Relaxed surfaces of Hf3Au4Sn4 (Cm)

Miller indices refer to the conventional cell with roughly a = 15.1 Å, b = 4.5 Å, c = 7.9 Å, beta = 100.0°. A slab's termination, or an adsorbate's site, needn't be the most stable one. Unless it was free, the lattice is the bulk crystal's, which may come from another functional.

A (001) slab (8 Au, 6 Hf and 8 Sn atoms), relaxed in r2SCAN with the first 9 atoms held:
22
Lattice="4.5458 0 0 2.2729 7.5362 0 0 0 29.9578" pbc="T T F"
Hf 2.273 2.177 11.824
Sn 4.546 4.202 12.911
Au 4.546 1.446 13.201
Hf 2.273 6.321 13.787
Sn 2.273 1.029 14.766
Au 4.546 5.771 15.191
Sn 2.273 4.861 16.587
Au 2.273 2.213 17.199
Hf 4.546 7.047 17.581
Au 4.543 4.232 7.77
Sn 2.27 3.47 8.849
Au 2.274 0.828 9.479
Hf 4.545 5.633 9.972
Sn 4.547 0.114 10.69
Au 2.272 4.904 11.378
Sn 4.546 1.573 18.479
Au 2.273 6.352 19.006
Hf 2.272 3.655 19.536
Sn 4.546 5.745 20.738
Au 4.544 2.949 20.891
Hf 4.547 0.173 21.41
Sn 2.273 1.877 22.178

A (20-1) slab (8 Au, 6 Hf and 8 Sn atoms), relaxed in r2SCAN with the first 9 atoms held:
22
Lattice="4.5458 0 0 2.2729 9.8032 0 0 0 25.7279" pbc="T T F"
Sn 4.546 9.35 10.976
Hf 4.546 6.201 11.53
Au 2.273 4.629 11.911
Sn 4.546 2.97 12.315
Au 4.546 8.176 13.413
Sn 2.273 6.789 13.7
Hf 2.273 3.597 14.521
Au 4.546 2.154 14.96
Sn 2.273 0.495 15.111
Sn 4.545 1.628 7.48
Au 2.274 3.242 7.553
Hf 2.274 8.736 8.686
Au 4.546 7.294 9.027
Sn 2.274 5.612 9.128
Hf 2.272 2.578 10.059
Au 4.546 1.078 10.319
Hf 4.546 7.188 16.006
Au 2.273 5.659 16.32
Sn 4.546 4.147 17.029
Hf 4.546 1.219 17.459
Au 4.546 9.532 17.74
Sn 2.273 7.988 17.932

A (100) slab (8 Au, 6 Hf and 8 Sn atoms), relaxed in r2SCAN with the first 11 atoms held:
22
Lattice="4.5458 0 0 0 7.8283 0 0 0 28.0593" pbc="T T F"
Hf 2.273 3.795 11.199
Hf 0 7.658 11.192
Au 0 5.073 12.001
Au 2.273 1.147 12.13
Sn 0 2.54 13.118
Sn 2.273 6.274 13.155
Hf 2.273 1.095 14.904
Au 0 2.311 15.879
Au 2.273 6.382 15.871
Sn 2.273 3.772 16.581
Sn 0 7.508 16.73
Hf 0 2.6 7.686
Au 2.273 3.779 8.402
Au 0 7.798 8.508
Sn 0 5.188 9.176
Sn 2.273 1.149 9.275
Hf 0 2.382 18.624
Hf 2.273 6.273 18.613
Au 2.273 3.662 19.434
Au 0 7.591 19.509
Sn 2.273 1.065 20.386
Sn 0 4.962 20.393

A (30-1) slab (20 Au, 15 Hf and 20 Sn atoms), relaxed in r2SCAN with the first 22 atoms held:
55
Lattice="4.5458 0 0 0 25.4337 0 0 0 26.7107" pbc="T T F"
Au 2.273 11.166 12.094
Sn 0 15.895 12.058
Sn 0 22.345 12.149
Sn 0 3.053 12.193
Au 2.273 4.761 12.185
Hf 0 6.378 12.18
Hf 0 12.723 12.178
Hf 0 19.049 12.205
Au 2.273 23.76 12.192
Au 2.273 17.544 12.297
Sn 0 9.57 12.374
Sn 2.273 25.43 14.337
Sn 2.273 6.446 14.428
Au 0 20.701 14.373
Hf 2.273 3.15 14.484
Au 0 7.861 14.471
Sn 2.273 12.588 14.472
Au 0 14.295 14.464
Hf 2.273 15.913 14.46
Hf 2.273 22.257 14.457
Au 0 1.645 14.576
Sn 2.273 19.104 14.653
Sn 0 3.116 7.266
Hf 0 0.181 7.632
Au 2.273 4.57 7.673
Au 2.273 24.138 7.724
Sn 0 22.563 7.805
Sn 2.273 12.459 9.489
Au 0 1.706 9.818
Sn 2.273 6.426 9.78
Hf 2.273 3.222 9.883
Au 0 13.974 9.927
Au 0 20.678 9.929
Hf 2.273 22.284 9.868
Au 0 8.056 10.007
Hf 2.273 9.548 9.97
Sn 2.273 19.114 10.008
Sn 2.273 0.095 10.143
Sn 0 9.635 16.529
Sn 0 22.538 16.532
Au 2.273 4.69 16.703
Hf 0 6.239 16.712
Au 2.273 17.276 16.696
Au 2.273 24.078 16.726
Hf 0 0.148 16.793
Sn 0 15.86 16.849
Hf 0 12.857 16.863
Au 2.273 11.307 16.959
Sn 0 3.072 17.053
Hf 2.273 14.623 18.274
Au 0 8.024 18.848
Sn 2.273 6.443 18.855
Hf 2.273 9.436 18.928
Au 0 13.695 19.521
Sn 2.273 12.148 19.833

A (30-1) slab (20 Au, 15 Hf and 20 Sn atoms), relaxed in r2SCAN with the first 22 atoms held:
55
Lattice="4.5458 0 0 0 25.4337 0 0 0 26.7107" pbc="T T F"
Au 2.273 11.166 12.094
Sn 0 15.895 12.058
Sn 0 22.345 12.149
Sn 0 3.053 12.193
Au 2.273 4.761 12.185
Hf 0 6.378 12.18
Hf 0 12.723 12.178
Hf 0 19.049 12.205
Au 2.273 23.76 12.192
Au 2.273 17.544 12.297
Sn 0 9.57 12.374
Sn 2.273 25.43 14.337
Sn 2.273 6.446 14.428
Au 0 20.701 14.373
Hf 2.273 3.15 14.484
Au 0 7.861 14.471
Sn 2.273 12.588 14.472
Au 0 14.295 14.464
Hf 2.273 15.913 14.46
Hf 2.273 22.257 14.457
Au 0 1.645 14.576
Sn 2.273 19.104 14.653
Sn 0 3.034 7.16
Hf 0 0.146 7.631
Au 2.273 4.537 7.632
Au 2.273 24.108 7.732
Sn 0 22.53 7.792
Sn 2.273 12.427 9.477
Sn 2.273 6.401 9.732
Au 0 1.736 9.785
Hf 2.273 3.248 9.891
Au 0 13.982 9.922
Au 0 20.674 9.929
Hf 2.273 22.283 9.874
Au 0 8.045 10.003
Hf 2.273 9.52 9.975
Sn 2.273 19.113 10.006
Sn 2.273 0.111 10.139
Sn 0 9.632 16.523
Sn 0 22.526 16.541
Au 2.273 4.689 16.709
Hf 0 6.239 16.716
Au 2.273 17.281 16.7
Au 2.273 24.073 16.722
Hf 0 0.144 16.79
Sn 0 15.863 16.843
Au 2.273 11.292 16.938
Hf 0 12.853 16.872
Sn 0 3.07 17.054
Hf 2.273 14.653 18.303
Au 0 8.013 18.839
Sn 2.273 6.414 18.89
Hf 2.273 9.419 18.908
Au 0 13.701 19.52
Sn 2.273 12.132 19.804

A (40-1) slab (12 Au, 9 Hf and 12 Sn atoms), relaxed in r2SCAN with the first 13 atoms held:
33
Lattice="4.5458 0 0 2.2729 16.0616 0 0 0 25.4954" pbc="T T F"
Hf 2.273 3.481 10.778
Sn 2.273 6.639 11.109
Au 4.546 8.237 11.579
Hf 2.273 9.74 11.702
Sn 2.273 13.01 12.114
Au 4.546 14.405 12.357
Sn 4.546 3.022 13.029
Au 2.273 4.713 13.264
Hf 4.546 6.315 13.489
Sn 4.546 9.447 14.133
Au 2.273 11.067 14.082
Hf 4.546 12.596 14.387
Sn 4.546 15.753 14.718
Sn 2.273 13.792 7.819
Au 4.546 15.365 7.978
Hf 4.546 0.77 8.091
Sn 4.546 3.693 8.058
Au 2.273 5.105 8.749
Sn 4.546 10.106 9.527
Au 2.273 11.667 9.681
Hf 4.546 13.259 9.851
Au 4.546 2.012 10.469
Sn 2.273 0.365 10.563
Au 4.546 1.336 15.286
Hf 2.273 2.903 15.422
Sn 2.273 5.908 15.836
Au 4.546 7.344 15.898
Sn 2.273 12.333 16.556
Au 4.546 13.905 16.832
Hf 2.273 15.298 17.031
Hf 4.546 4.497 17.093
Au 2.273 3.395 18.166
Sn 4.546 1.81 18.255
